Relaxed point defects in SrAl2O4 (Pnma)

Each is one defect in a periodic cell, named by the atoms that it adds and removes. Nearby atoms may have rearranged, and its site needn't be the most stable one. Unless it was free, the lattice is the bulk crystal's, which may come from another functional.

One O vacancy (Al32O63Sr16, charge +2), loosely relaxed in r2SCAN:
111
Lattice="-9.2311 -5.8118 0 9.2311 -5.8118 0 0 -5.8118 10.5991" pbc="T T T"
O 1.02 -9.441 0.149
O 1.014 -6.534 0.144
O 1.014 -3.637 0.143
O 1.02 -0.729 0.149
O 4.021 -9.473 0.778
O -5.21 -6.508 0.778
O 3.984 -6.538 0.767
O 3.984 -3.632 0.767
Al -3.935 -5.085 0.966
Al -0.706 -9.444 1.087
Al -4.014 -8 1.111
Al 5.218 -7.983 1.112
Al -0.71 -6.534 1.07
Al 8.525 -6.54 1.087
Al 5.204 -5.085 1.134
Al -0.709 -3.637 1.07
O -2.747 -9.437 1.518
O -2.762 -6.52 1.517
O 6.485 -6.545 1.518
O -2.761 -3.65 1.515
Sr -6.988 -7.999 1.631
Sr 2.243 -7.986 1.631
Sr 2.27 -10.895 1.659
Sr 2.241 -5.084 1.671
O -0.196 -10.898 2.289
O -0.219 -7.992 2.281
O -0.243 -5.085 2.27
O -0.219 -2.179 2.281
O -4.834 -8.036 3
O 4.397 -7.947 3
O 4.378 -5.086 3.032
O -5.056 -5.086 3.317
Sr -2.367 -10.896 3.63
Sr 6.869 -7.999 3.65
Sr -2.421 -5.083 3.61
Sr -2.362 -7.985 3.65
O 1.913 -12.354 3.845
O 1.912 -9.441 3.846
O 1.854 -6.538 3.785
O 1.854 -3.633 3.786
Al 3.862 -9.275 4.105
Al -5.369 -6.708 4.106
Al 0.586 -10.898 4.16
Al -5.35 -9.482 4.223
Al -8.644 -8.01 4.173
Al 0.587 -7.973 4.173
Al 3.881 -6.501 4.223
Al 0.561 -5.085 4.166
O -0.619 -12.35 4.526
O -0.618 -9.445 4.526
O -0.663 -6.529 4.54
O -0.663 -3.641 4.54
O -3.619 -9.431 5.138
O 5.612 -6.552 5.138
O 5.453 -9.538 5.179
O -3.778 -6.444 5.178
O -5.652 -7.996 5.443
O 3.579 -7.987 5.442
O -5.629 -10.897 5.453
O 0.638 -13.804 6.073
O 0.692 -10.897 6.057
O 0.637 -7.99 6.073
O 0.624 -5.085 6.071
Al -0.58 -12.353 6.412
Al -3.897 -10.897 6.363
Al -0.581 -9.442 6.413
Al 8.661 -9.434 6.44
Al -3.92 -7.997 6.38
Al 5.311 -7.987 6.38
Al -0.57 -6.549 6.441
Al 5.573 -10.898 6.494
O -1.886 -13.829 6.783
O -1.838 -10.898 6.785
O -1.888 -7.966 6.783
O -1.85 -5.086 6.839
Sr 2.355 -12.363 7
Sr -6.871 -9.457 6.967
Sr 2.356 -9.432 7.001
Sr 2.361 -6.526 6.967
O -4.391 -12.361 7.553
O 4.835 -12.309 7.555
O 4.835 -9.486 7.555
O -4.391 -9.434 7.554
O 0.222 -15.255 8.33
O 0.238 -12.354 8.317
O 0.238 -9.441 8.317
O 0.223 -6.54 8.33
Sr -2.227 -12.357 8.898
Sr -2.226 -9.438 8.898
Sr 7 -9.438 8.98
Sr -2.231 -6.544 8.98
O 2.756 -13.796 9.072
O -6.468 -10.897 9.082
O 2.754 -10.897 9.071
O 2.756 -7.997 9.072
Al -5.202 -12.355 9.448
Al -5.202 -9.438 9.448
Al 0.716 -13.806 9.527
Al 4.027 -12.341 9.485
Al -8.504 -10.897 9.533
Al 0.719 -10.897 9.528
Al 4.026 -9.453 9.484
Al 0.717 -7.989 9.527
O -3.959 -10.897 9.748
O -3.983 -13.801 9.814
O 5.254 -10.897 9.83
O -3.982 -7.994 9.815
O -1.019 -10.898 10.44
O -0.999 -16.71 10.469
O -1.008 -13.797 10.46
O -1.008 -7.998 10.459

One O vacancy (Al32O63Sr16, charge +1, atomic moments summing to 0.3 μB), loosely relaxed in r2SCAN:
111
Lattice="-9.2311 -5.8118 0 9.2311 -5.8118 0 0 -5.8118 10.5991" pbc="T T T"
O 1.013 -6.535 0.146
O 1.013 -3.636 0.145
O 1.017 -9.44 0.15
O 1.017 -0.731 0.15
O 3.998 -9.457 0.774
O -5.234 -6.525 0.774
O 3.983 -6.538 0.77
O 3.982 -3.633 0.77
Al -0.714 -9.442 1.078
Al -4.022 -7.996 1.121
Al 5.209 -7.987 1.121
Al -0.717 -6.536 1.067
Al 8.517 -6.542 1.078
Al -3.992 -5.086 1.055
Al 5.202 -5.085 1.135
Al -0.716 -3.635 1.067
O -2.751 -9.44 1.518
O -2.763 -6.529 1.516
O 6.48 -6.542 1.518
O -2.762 -3.642 1.516
Sr -6.987 -8.001 1.647
Sr 2.244 -7.984 1.647
Sr 2.259 -10.896 1.655
Sr 2.242 -5.085 1.666
O -0.212 -10.898 2.275
O -0.227 -7.99 2.273
O -0.239 -5.085 2.266
O -0.226 -2.181 2.273
O -4.848 -8.012 3.019
O 4.384 -7.97 3.019
O 4.376 -5.086 3.035
O -4.948 -5.086 3.158
Sr -2.369 -10.897 3.633
Sr -2.373 -7.989 3.644
Sr 6.858 -7.995 3.644
Sr -2.403 -5.085 3.616
O 1.891 -12.349 3.811
O 1.891 -9.445 3.811
O 1.855 -6.536 3.787
O 1.854 -3.635 3.788
Al 0.586 -10.897 4.162
Al -5.346 -9.463 4.228
Al 3.876 -9.358 4.159
Al -8.644 -8.001 4.169
Al 0.587 -7.981 4.168
Al -5.355 -6.624 4.159
Al 3.885 -6.52 4.228
Al 0.569 -5.085 4.168
O -0.626 -12.352 4.526
O -0.626 -9.442 4.526
O -0.652 -6.535 4.534
O -0.652 -3.636 4.534
O -3.613 -9.437 5.143
O 5.619 -6.546 5.143
O 5.528 -9.503 5.162
O -3.703 -6.481 5.162
O -5.638 -7.995 5.449
O 3.593 -7.988 5.449
O -5.632 -10.897 5.454
O 0.638 -13.802 6.068
O 0.658 -10.897 6.057
O 0.638 -7.993 6.067
O 0.624 -5.085 6.073
Al -0.581 -12.35 6.42
Al -3.897 -10.897 6.367
Al -0.581 -9.445 6.42
Al 8.651 -9.436 6.433
Al -3.908 -7.996 6.378
Al 5.323 -7.987 6.378
Al -0.579 -6.547 6.433
Al 5.477 -10.898 6.453
O -1.874 -13.818 6.796
O -1.852 -10.897 6.798
O -1.874 -7.977 6.796
O -1.87 -5.086 6.822
Sr 2.382 -12.336 6.965
Sr 2.382 -9.458 6.965
Sr -6.865 -9.444 6.968
Sr 2.366 -6.539 6.968
O -4.387 -12.353 7.562
O 4.855 -12.337 7.568
O 4.855 -9.457 7.568
O -4.387 -9.441 7.562
O 0.226 -15.258 8.329
O 0.238 -12.352 8.321
O 0.238 -9.443 8.321
O 0.227 -6.536 8.33
Sr -2.234 -12.353 8.915
Sr -2.233 -9.442 8.915
Sr 6.992 -9.44 8.963
Sr -2.239 -6.544 8.963
O 2.756 -13.799 9.077
O -6.474 -10.897 9.082
O 2.759 -10.897 9.081
O 2.757 -7.995 9.077
Al 0.721 -13.802 9.523
Al -5.204 -12.354 9.46
Al 4.027 -12.347 9.477
Al -8.507 -10.897 9.535
Al 0.724 -10.897 9.521
Al -5.204 -9.44 9.46
Al 4.027 -9.448 9.477
Al 0.721 -7.993 9.523
O -3.981 -13.8 9.824
O -3.972 -10.897 9.797
O 5.252 -10.898 9.834
O -3.981 -7.995 9.825
O -1.015 -10.898 10.441
O -1.008 -16.71 10.459
O -1.011 -13.798 10.451
O -1.01 -7.997 10.451

One Al vacancy (Al31O64Sr16, charge -3), loosely relaxed in r2SCAN:
111
Lattice="-9.2311 -5.8118 0 9.2311 -5.8118 0 0 -5.8118 10.5991" pbc="T T T"
O 0.989 -9.452 0.152
O 0.999 -6.532 0.16
O 0.999 -3.638 0.16
O 0.99 -0.718 0.153
O 3.927 -9.451 0.793
O -5.305 -6.53 0.793
O 3.965 -6.529 0.761
O 3.965 -3.642 0.76
Al -0.787 -9.45 1.009
Al 8.444 -6.531 1.008
Al -4.046 -7.992 1.138
Al 5.186 -7.991 1.138
Al -0.732 -6.539 1.06
Al -0.731 -3.631 1.061
Al -4.139 -5.085 1.172
Al 5.22 -5.085 1.16
O -2.773 -9.43 1.462
O 6.459 -6.552 1.465
O -2.786 -6.534 1.501
O -2.785 -3.637 1.501
Sr -6.991 -7.987 1.646
Sr 2.237 -8 1.649
Sr 2.238 -5.084 1.688
O -0.436 -10.897 2.052
Sr 1.943 -10.893 2.118
O -0.255 -7.989 2.219
O -0.256 -5.085 2.239
O -0.253 -2.181 2.22
O -4.794 -8.031 3.01
O 4.438 -7.952 3.01
O -4.847 -5.085 3.036
O 4.432 -5.086 3.017
Sr -2.353 -7.986 3.603
Sr 6.878 -8.002 3.604
Sr -2.354 -5.084 3.626
Sr -2.075 -10.893 3.738
O 2.058 -9.171 3.777
O -7.173 -6.813 3.775
O 1.888 -6.481 3.788
O 1.888 -3.691 3.787
Al -5.287 -9.462 4.212
Al 3.874 -9.397 4.209
Al 0.633 -8.046 4.203
Al -8.598 -7.938 4.201
Al -5.357 -6.586 4.209
Al 3.943 -6.521 4.213
Al 0.62 -5.085 4.199
O -0.606 -6.51 4.537
O -0.607 -3.662 4.537
O -0.691 -12.551 4.594
O -0.692 -9.244 4.594
O -3.568 -9.449 5.134
O 5.637 -9.445 5.138
O -3.594 -6.539 5.138
O 5.664 -6.534 5.133
O 3.621 -10.898 5.439
O -5.586 -10.897 5.451
O -5.568 -8.027 5.471
O 3.664 -7.956 5.472
O 0.675 -13.841 6.114
O 0.677 -7.954 6.114
O 0.666 -5.086 6.1
Al -3.849 -10.897 6.348
O 0.572 -10.898 6.278
Al 5.319 -10.898 6.345
Al -0.562 -12.327 6.379
Al -0.563 -9.469 6.38
Al 8.672 -9.44 6.429
Al -3.866 -8.002 6.358
Al 5.365 -7.98 6.358
Al -0.559 -6.544 6.429
O -1.863 -13.824 6.844
O -1.917 -10.898 6.812
O -1.864 -7.971 6.844
O -1.849 -5.086 6.81
Sr 2.339 -12.342 6.913
Sr 2.339 -9.453 6.912
Sr -6.83 -9.443 6.97
Sr 2.402 -6.54 6.97
O -4.366 -12.347 7.564
O 4.839 -12.348 7.558
O -4.367 -9.447 7.564
O 4.839 -9.446 7.557
O 0.247 -15.257 8.331
O 0.247 -6.538 8.331
O 0.228 -12.381 8.382
O 0.228 -9.413 8.381
Sr -2.256 -12.343 8.915
Sr -2.256 -9.451 8.915
Sr 6.966 -9.434 8.891
Sr -2.265 -6.549 8.892
O 2.75 -13.804 9.09
O -6.476 -10.897 9.062
O 2.746 -10.897 9.071
O 2.75 -7.99 9.09
Al 0.707 -13.812 9.524
Al -5.228 -12.339 9.507
Al 4.015 -12.347 9.466
Al -8.505 -10.897 9.544
Al 0.71 -10.897 9.517
Al -5.229 -9.455 9.507
Al 4.015 -9.447 9.465
Al 0.707 -7.982 9.524
O -4.002 -13.791 9.833
O 5.236 -10.897 9.819
O -4.003 -8.003 9.834
O -4.008 -10.897 9.85
O 8.185 -10.897 10.3
O -1.038 -13.8 10.416
O -1.029 -10.897 10.431
O -1.037 -7.995 10.416

One Al vacancy (Al31O64Sr16, charge -2, atomic moments summing to 0.9 μB), loosely relaxed in r2SCAN:
111
Lattice="-9.2311 -5.8118 0 9.2311 -5.8118 0 0 -5.8118 10.5991" pbc="T T T"
O 0.994 -9.451 0.147
O 0.999 -6.533 0.13
O 0.999 -3.638 0.13
O 0.994 -0.719 0.148
O 3.92 -9.451 0.801
O -5.311 -6.531 0.802
O 3.959 -6.528 0.762
O 3.958 -3.643 0.762
Al -0.783 -9.454 1.002
Al 8.449 -6.528 1.002
Al -4.05 -7.994 1.144
Al 5.182 -7.989 1.144
Al -0.732 -6.542 1.057
Al -0.732 -3.629 1.058
Al -4.145 -5.085 1.181
Al 5.215 -5.085 1.156
O -2.771 -9.431 1.457
O 6.46 -6.552 1.458
O -2.782 -6.537 1.5
O -2.782 -3.634 1.499
Sr -6.996 -7.989 1.648
Sr 2.235 -7.996 1.649
Sr 2.239 -5.083 1.687
O -0.434 -10.897 2.051
Sr 1.939 -10.896 2.114
O -0.252 -7.993 2.217
O -0.249 -5.086 2.235
O -0.252 -2.178 2.217
O -4.787 -8.031 3.013
O 4.444 -7.951 3.014
O -4.848 -5.086 3.038
O 4.439 -5.085 3.02
Sr -2.338 -7.992 3.6
Sr 6.892 -7.994 3.6
Sr -2.351 -5.083 3.622
Sr -2.097 -10.896 3.71
O 2.062 -9.177 3.794
O -7.169 -6.806 3.793
O 1.887 -6.486 3.795
O 1.887 -3.685 3.795
Al -5.28 -9.462 4.213
Al 3.884 -9.394 4.205
Al 0.657 -8.038 4.216
Al -8.575 -7.945 4.215
Al -5.347 -6.588 4.205
Al 3.951 -6.52 4.213
Al 0.626 -5.085 4.194
O -0.599 -6.523 4.541
O -0.6 -3.649 4.541
O -0.657 -12.508 4.623
O -0.656 -9.287 4.624
O -3.552 -9.449 5.138
O 5.641 -9.442 5.136
O -3.589 -6.541 5.135
O 5.68 -6.534 5.138
O -5.575 -10.897 5.446
O 3.614 -10.897 5.442
O -5.564 -8.031 5.475
O 3.667 -7.951 5.475
O 0.674 -13.839 6.128
O 0.675 -7.956 6.129
O 0.668 -5.086 6.095
O 0.506 -10.897 6.243
Al 5.327 -10.897 6.34
Al -0.633 -12.399 6.42
Al -3.849 -10.897 6.357
Al 8.678 -9.455 6.436
Al -0.633 -9.395 6.422
Al -3.871 -8.003 6.359
Al 5.36 -7.979 6.359
Al -0.552 -6.529 6.436
O -1.865 -13.824 6.847
O -1.916 -10.897 6.833
O -1.865 -7.97 6.847
O -1.844 -5.086 6.807
Sr 2.376 -12.355 6.908
Sr 2.376 -9.441 6.909
Sr -6.819 -9.453 6.97
Sr 2.412 -6.53 6.97
O -4.363 -12.347 7.564
O 4.839 -12.348 7.552
O -4.363 -9.446 7.564
O 4.839 -9.446 7.553
O 0.246 -15.251 8.323
O 0.224 -12.338 8.321
O 0.224 -9.456 8.321
O 0.246 -6.543 8.323
Sr -2.285 -12.343 8.946
Sr -2.285 -9.451 8.946
Sr 6.957 -9.432 8.895
Sr -2.274 -6.551 8.895
O 2.74 -13.799 9.076
O -6.483 -10.897 9.064
O 2.739 -10.897 9.054
O 2.74 -7.995 9.076
Al 0.719 -13.817 9.514
Al -5.244 -12.34 9.517
Al 4.012 -12.346 9.468
Al -8.501 -10.897 9.543
Al 0.715 -10.897 9.517
Al -5.244 -9.454 9.517
Al 4.012 -9.448 9.468
Al 0.719 -7.977 9.514
O -4.017 -13.792 9.838
O 5.229 -10.897 9.819
O -4.017 -8.002 9.838
O -4.026 -10.897 9.86
O 8.188 -10.897 10.292
O -1.027 -13.794 10.4
O -1.023 -10.897 10.427
O -1.027 -8.001 10.4

One interstitial O atom (Al32O65Sr16, charge -2), loosely relaxed in r2SCAN:
113
Lattice="-9.2311 -5.8118 0 9.2311 -5.8118 0 0 -5.8118 10.5991" pbc="T T T"
O 1.007 -9.409 0.1
O 1.013 -6.536 0.123
O 1.007 -3.665 0.098
O 1.012 -0.725 0.065
O 3.966 -9.426 0.743
O 3.924 -6.536 0.735
O 3.967 -3.647 0.743
O -5.269 -6.536 0.759
Al -0.803 -9.403 0.991
Al -0.805 -3.671 0.987
Al -4.049 -7.988 1.12
Al 5.182 -7.982 1.117
Al -0.718 -6.537 1.053
Al -4.049 -5.086 1.12
Al 5.182 -5.092 1.117
Al 8.753 -6.536 1.266
O -2.818 -9.398 1.463
O -2.78 -6.537 1.501
O 6.359 -6.536 1.521
O -2.819 -3.676 1.461
Sr 2.227 -10.856 1.603
Sr -7.004 -8.03 1.599
Sr 2.219 -7.988 1.667
Sr 2.218 -5.086 1.667
O -0.492 -10.689 2.143
O -0.498 -2.383 2.135
O -0.247 -7.951 2.231
O -0.247 -5.122 2.23
O 0.922 -12.351 2.733
O 4.364 -7.996 3.027
O 4.362 -5.077 3.026
O -4.865 -7.986 3.052
O -4.865 -5.087 3.053
Sr -2.347 -10.897 3.603
Sr -2.363 -7.998 3.604
Sr 6.887 -7.986 3.604
Sr -2.363 -5.072 3.603
O 1.88 -9.474 3.79
O 1.857 -6.536 3.78
O 1.881 -3.596 3.792
Al 0.726 -11.039 4.182
Al -5.314 -9.437 4.236
Al 3.917 -9.447 4.237
Al 0.573 -8.014 4.165
Al -8.498 -7.839 4.184
Al 3.904 -6.536 4.215
Al 0.573 -5.057 4.165
Al -5.315 -6.535 4.327
O 2.118 -12.345 4.55
O -0.621 -9.437 4.526
O -0.641 -6.536 4.529
O -0.62 -3.635 4.525
O -0.648 -12.347 4.593
O -3.544 -9.474 5.136
O 5.687 -9.41 5.137
O -3.564 -6.536 5.147
O 5.633 -6.536 5.132
O -5.611 -10.9 5.446
O 3.62 -7.984 5.446
O 3.734 -10.809 5.542
O -5.498 -8.073 5.54
O 0.613 -13.822 6.113
O 0.613 -10.873 6.114
O 0.648 -7.984 6.058
O 0.648 -5.088 6.058
Al -3.868 -10.902 6.354
Al 5.395 -10.877 6.386
Al -0.577 -9.454 6.4
Al 8.654 -9.43 6.398
Al -3.836 -8.006 6.385
Al 5.364 -7.982 6.355
Al -0.578 -6.536 6.43
Al -0.578 -12.347 6.451
O -1.875 -13.793 6.826
O -1.875 -10.904 6.825
O -1.854 -7.995 6.811
O -1.854 -5.077 6.81
Sr 2.402 -12.347 6.932
Sr -6.851 -9.447 6.957
Sr 2.38 -9.437 6.957
Sr 2.38 -6.535 6.951
O -4.38 -12.348 7.551
O 4.892 -12.348 7.576
O -4.355 -9.467 7.571
O 4.877 -9.416 7.572
O 0.232 -15.246 8.301
O 0.232 -12.349 8.325
O 0.231 -9.45 8.299
O 0.225 -6.536 8.274
Sr -2.266 -12.345 8.914
Sr -2.255 -9.454 8.892
Sr 6.978 -9.438 8.895
O 2.763 -13.804 9.05
O 2.763 -10.892 9.05
Sr -2.226 -6.532 8.991
O -6.469 -10.894 9.061
O 2.763 -7.99 9.06
Al 4.033 -12.348 9.44
Al 0.729 -13.798 9.495
Al -5.213 -12.348 9.456
Al -8.559 -10.883 9.489
Al 0.728 -10.899 9.494
Al -5.199 -9.441 9.452
Al 4.033 -9.444 9.451
Al 0.671 -8.001 9.487
O -3.994 -13.792 9.821
O -3.995 -10.904 9.821
O 5.242 -10.894 9.816
O -3.989 -7.99 9.816
O 8.222 -10.852 10.345
O -1.01 -8.037 10.337
O -1.031 -13.775 10.407
O -1.032 -10.924 10.406

One interstitial O atom (Al32O65Sr16, charge -1, atomic moments summing to 0.9 μB), loosely relaxed in r2SCAN:
113
Lattice="-9.2311 -5.8118 0 9.2311 -5.8118 0 0 -5.8118 10.5991" pbc="T T T"
O 0.979 -9.429 0.106
O 1.004 -6.536 0.135
O 0.978 -3.644 0.104
O 0.967 -0.724 0.094
O 3.948 -6.537 0.748
O 3.967 -9.431 0.752
O -5.275 -6.536 0.77
O 3.969 -3.643 0.752
Al -0.787 -9.432 1.013
Al 8.456 -6.537 1.022
Al -0.788 -3.641 1.011
Al -4.052 -7.987 1.131
Al 5.187 -7.99 1.107
Al -0.726 -6.536 1.057
Al -4.051 -5.086 1.131
Al 5.188 -5.084 1.107
O -2.796 -9.418 1.472
O -2.773 -6.537 1.509
O 6.427 -6.537 1.458
O -2.797 -3.655 1.471
Sr 2.207 -10.856 1.584
Sr -7.022 -8.034 1.578
Sr 2.233 -7.988 1.656
Sr 2.232 -5.084 1.656
O -0.435 -10.822 2.118
O -0.44 -2.251 2.115
O -0.237 -7.978 2.24
O -0.237 -5.093 2.24
O 1.108 -12.357 2.974
O -4.851 -7.982 3.047
O 4.383 -7.989 3.013
O -4.851 -5.089 3.047
O 4.383 -5.083 3.013
Sr -2.343 -10.905 3.598
Sr -2.355 -8.002 3.605
Sr 6.889 -7.979 3.598
Sr -2.354 -5.07 3.604
O 1.875 -9.473 3.785
O 1.864 -6.536 3.768
O 1.876 -3.599 3.787
Al 0.665 -10.965 4.236
Al -5.307 -9.44 4.228
Al 3.925 -9.443 4.229
Al 0.59 -8.009 4.163
Al -8.567 -7.922 4.237
Al 3.913 -6.536 4.209
Al 0.59 -5.064 4.164
Al -5.256 -6.535 4.3
O 2.151 -12.338 4.544
O -0.607 -9.463 4.52
O -0.631 -6.537 4.515
O -0.607 -3.61 4.519
O -0.651 -12.348 4.615
O -3.542 -9.476 5.129
O 5.69 -9.407 5.129
O -3.554 -6.536 5.14
O 5.641 -6.536 5.129
O -5.61 -10.899 5.434
O 3.621 -7.984 5.434
O 3.732 -10.818 5.528
O -5.501 -8.063 5.526
O 0.623 -13.824 6.132
O 0.622 -10.872 6.133
O 0.647 -7.988 6.052
O 0.647 -5.084 6.053
Al -3.867 -10.904 6.353
Al 5.387 -10.867 6.375
Al -0.578 -9.448 6.423
Al 8.653 -9.436 6.423
Al -3.845 -8.016 6.374
Al 5.365 -7.98 6.353
Al -0.569 -6.536 6.411
Al -0.586 -12.347 6.475
O -1.868 -13.797 6.832
O -1.87 -10.9 6.83
O -1.855 -7.996 6.792
O -1.855 -5.077 6.792
Sr 2.404 -12.346 6.949
Sr 2.385 -6.535 6.946
Sr -6.843 -9.455 6.959
Sr 2.388 -9.431 6.959
O -4.381 -12.348 7.55
O 4.88 -12.348 7.558
O -4.357 -9.467 7.567
O 4.875 -9.415 7.568
O 0.222 -15.256 8.307
O 0.225 -12.348 8.333
O 0.222 -9.439 8.306
O 0.224 -6.536 8.27
Sr -2.273 -12.344 8.93
Sr -2.264 -9.46 8.903
Sr 6.967 -9.431 8.905
Sr -2.263 -6.535 8.889
O 2.754 -13.805 9.064
O -6.48 -10.897 9.073
O 2.755 -10.891 9.065
O 2.752 -7.987 9.073
Al 0.715 -13.8 9.503
Al -5.214 -12.348 9.466
Al 4.026 -12.348 9.455
Al -8.554 -10.896 9.481
Al 0.714 -10.895 9.502
Al -5.202 -9.446 9.459
Al 4.031 -9.439 9.458
Al 0.676 -7.987 9.481
O -3.998 -13.793 9.83
O -3.998 -10.904 9.83
O 5.237 -10.895 9.81
O -3.994 -7.99 9.81
O 8.186 -10.891 10.335
O -1.046 -7.994 10.331
O -1.032 -13.788 10.422
O -1.033 -10.909 10.421

One interstitial Sr atom (Al32O64Sr17, charge +2), loosely relaxed in r2SCAN:
113
Lattice="-9.2311 -5.8118 0 9.2311 -5.8118 0 0 -5.8118 10.5991" pbc="T T T"
O 0.992 -3.63 0.14
O 0.992 -0.735 0.14
O 1.023 -9.445 0.156
O 1.023 -6.544 0.156
Al -2.501 -7.996 0.435
O 3.955 -9.407 0.738
O 3.956 -6.581 0.738
O -5.367 -6.342 0.664
O 3.866 -3.835 0.665
Al -0.554 -9.577 1.128
Al 5.187 -7.995 1.103
Al 8.468 -6.552 1.055
Al -0.555 -6.412 1.127
Al 5.122 -5.2 1.057
Al -4.11 -4.977 1.056
Al -0.763 -3.625 1.054
O -2.491 -9.439 1.459
O -2.489 -6.551 1.457
O 6.445 -6.529 1.494
O -2.787 -3.649 1.494
Sr -7.189 -7.995 1.649
Sr 2.231 -10.89 1.717
Sr 2.26 -7.994 1.671
Sr 2.231 -5.097 1.717
Sr -4.392 -7.993 1.787
O -0.207 -7.995 2.207
O -0.213 -10.951 2.288
O -0.213 -5.038 2.288
O -0.294 -2.183 2.255
O 4.365 -7.995 3.027
O -4.867 -5.143 3.028
O 4.363 -5.035 3.029
O -5.498 -7.994 3.479
Sr -2.42 -10.897 3.633
Sr 6.81 -7.993 3.628
Sr -2.42 -5.092 3.632
O 1.865 -9.438 3.796
Sr -2.282 -7.994 3.845
O 1.865 -6.55 3.797
O 1.759 -12.307 3.87
O 1.758 -3.681 3.87
Al 0.554 -10.906 4.187
Al 3.865 -9.44 4.236
Al -8.697 -7.994 4.206
Al 0.652 -7.994 4.191
Al 3.865 -6.548 4.235
Al 0.554 -5.082 4.187
Al -5.538 -9.478 4.418
Al -5.538 -6.511 4.419
O -0.703 -12.353 4.519
O -0.625 -9.446 4.511
O -0.625 -6.543 4.511
O -0.703 -3.635 4.519
O 5.584 -9.46 5.142
O 5.584 -6.529 5.143
O -3.704 -9.427 5.15
O -3.704 -6.562 5.15
O -5.684 -10.933 5.5
O 3.547 -10.866 5.499
O 3.583 -7.994 5.457
O -5.717 -7.994 5.751
O 0.585 -13.806 6.074
O 0.594 -10.894 6.071
O 0.623 -7.994 6.066
O 0.594 -5.094 6.071
Al -0.608 -12.352 6.365
Al -3.934 -10.891 6.371
Al 5.296 -10.911 6.37
Al -0.592 -9.443 6.428
Al 8.623 -9.448 6.364
Al -3.988 -7.995 6.43
Al 5.297 -7.995 6.36
Al -0.592 -6.545 6.428
O -1.892 -13.806 6.778
O -1.886 -10.877 6.754
O -1.872 -7.994 6.773
O -1.886 -5.112 6.752
Sr 2.293 -12.323 7.047
Sr -6.937 -9.476 7.047
Sr 2.35 -9.43 6.987
Sr 2.35 -6.559 6.986
O -4.396 -12.355 7.574
O 4.842 -12.33 7.599
O -4.389 -9.471 7.599
O 4.837 -9.445 7.574
O 0.231 -15.264 8.346
O 0.23 -12.349 8.345
O 0.224 -9.435 8.326
O 0.225 -6.553 8.327
Sr -2.205 -12.249 8.727
Sr 7.028 -9.551 8.725
Sr -2.243 -9.431 8.921
Sr -2.244 -6.559 8.921
O 2.735 -13.806 9.088
O -6.488 -10.889 9.061
O 2.743 -10.912 9.061
O 2.851 -7.994 9.101
Al 4.028 -12.36 9.432
Al -5.204 -12.306 9.444
Al 4.029 -9.492 9.446
Al -5.203 -9.439 9.432
Al 0.78 -13.806 9.493
Al -8.496 -10.916 9.52
Al 0.735 -10.884 9.52
Al 0.688 -7.994 9.517
O -3.777 -13.808 9.844
O -3.944 -10.884 9.804
O 5.288 -10.917 9.804
O -3.981 -7.994 9.809
O -0.991 -13.807 10.318
O -0.989 -16.718 10.436
O -0.989 -10.894 10.436
O -1.04 -7.994 10.443

One interstitial Sr atom (Al32O64Sr17, charge +3, atomic moments summing to 0.9 μB), loosely relaxed in r2SCAN:
113
Lattice="-9.2311 -5.8118 0 9.2311 -5.8118 0 0 -5.8118 10.5991" pbc="T T T"
O 1.012 -9.437 0.145
O 1.012 -6.551 0.145
O 0.98 -3.629 0.136
O 0.98 -0.735 0.137
Al -2.533 -7.995 0.449
O 3.962 -9.413 0.743
O 3.962 -6.577 0.743
O -5.367 -6.35 0.683
O 3.865 -3.829 0.682
Al 5.141 -5.191 1.041
Al -4.09 -4.987 1.042
Al -0.565 -9.569 1.119
Al 5.188 -7.995 1.103
Al 8.459 -6.549 1.055
Al -0.565 -6.42 1.118
Al -0.772 -3.628 1.054
O -2.548 -9.439 1.467
O -2.548 -6.551 1.467
O 6.446 -6.526 1.497
O -2.786 -3.652 1.496
Sr 2.019 -2.182 1.634
Sr 2.221 -10.876 1.687
Sr 2.256 -7.994 1.667
Sr 2.221 -5.113 1.687
Sr -4.451 -7.996 1.857
O -0.229 -7.994 2.197
O -0.216 -10.942 2.282
O -0.216 -5.047 2.282
O -0.286 -2.182 2.257
O 4.362 -7.995 3.034
O -4.882 -5.144 3.04
O 4.35 -5.032 3.04
Sr -2.402 -10.905 3.638
Sr 6.821 -7.993 3.634
Sr -2.402 -5.083 3.638
O -5.421 -7.994 3.691
O 1.801 -12.294 3.847
O 1.873 -9.432 3.796
Sr -2.264 -7.994 3.831
O 1.873 -6.556 3.796
O 1.801 -3.693 3.846
Al 0.568 -10.9 4.182
Al 3.86 -9.403 4.249
Al -8.683 -7.994 4.198
Al 0.662 -7.993 4.209
Al 3.86 -6.585 4.249
Al 0.568 -5.087 4.181
Al -5.5 -9.635 4.363
Al -5.501 -6.353 4.362
O -0.674 -12.355 4.513
O -0.616 -9.447 4.514
O -0.616 -6.541 4.514
O -0.674 -3.633 4.513
O 5.587 -9.452 5.14
O -3.703 -9.449 5.141
O -3.703 -6.539 5.14
O 5.587 -6.536 5.14
O -5.684 -10.97 5.52
O 3.547 -10.83 5.52
O 3.578 -7.994 5.471
O -5.694 -7.995 5.678
O 0.612 -13.806 6.065
O 0.606 -10.896 6.072
O 0.617 -7.994 6.08
O 0.607 -5.092 6.071
Al -0.598 -12.354 6.363
Al -3.922 -10.905 6.378
Al 5.31 -10.896 6.377
Al -0.589 -9.451 6.429
Al 8.633 -9.445 6.363
Al -3.896 -7.994 6.41
Al 5.305 -7.995 6.365
Al -0.588 -6.537 6.429
O -1.876 -13.806 6.769
O -1.886 -10.88 6.752
O -1.896 -7.994 6.754
O -1.886 -5.109 6.752
Sr 2.296 -12.325 7.038
Sr -6.935 -9.475 7.038
Sr 2.347 -9.417 7.008
Sr 2.348 -6.572 7.008
O -4.387 -12.36 7.578
O 4.83 -12.35 7.571
O -4.401 -9.451 7.571
O 4.844 -9.441 7.578
O 0.228 -15.261 8.335
O 0.227 -12.35 8.335
O 0.206 -9.436 8.325
O 0.207 -6.55 8.325
Sr -2.208 -12.259 8.725
Sr 7.024 -9.542 8.725
Sr -2.254 -9.427 8.923
Sr -2.253 -6.562 8.923
O 2.728 -13.807 9.08
O -6.494 -10.885 9.061
O 2.737 -10.916 9.061
O 2.845 -7.994 9.113
Al 4.019 -12.365 9.435
Al -5.212 -9.436 9.435
Al 0.772 -13.806 9.486
Al -5.207 -12.314 9.455
Al -8.509 -10.913 9.515
Al 0.722 -10.886 9.515
Al 4.024 -9.487 9.454
Al 0.663 -7.993 9.516
O -3.955 -10.887 9.793
O 5.276 -10.915 9.793
O -3.99 -7.995 9.807
O -3.808 -13.807 9.869
O -1.019 -13.807 10.331
O -1.003 -16.711 10.437
O -1.003 -10.902 10.437
O -1.052 -7.994 10.446
